Relaxed crystal structures

IF3 (Pnma), relaxed in r2SCAN+D4:
{"group": "Pnma", "cell": {"a": 8.877, "b": 6.732, "c": 4.767}, "sites": [["I", "4c", 0.0542, 0.25, 0.1615], ["F", "4c", 0.173, 0.25, 0.4891], ["F", "8d", 0.0759, 0.5451, 0.2248]]}

IO2F (Pnma), relaxed in r2SCAN+D4:
{"group": "Pnma", "cell": {"a": 7.491, "b": 6.164, "c": 5.501}, "sites": [["I", "4c", 0.2439, 0.25, 0.3346], ["F", "4c", 0.4524, 0.25, 0.5322], ["O", "8d", 0.3288, 0.4683, 0.1569]]}

XeO3 (Pnma), relaxed in r2SCAN+D4:
{"group": "Pnma", "cell": {"a": 8.221, "b": 6.09, "c": 5.813}, "sites": [["Xe", "4c", 0.298, 0.25, 0.2659], ["O", "4c", 0.4897, 0.25, 0.4033], ["O", "8d", 0.3208, 0.4749, 0.0774]]}
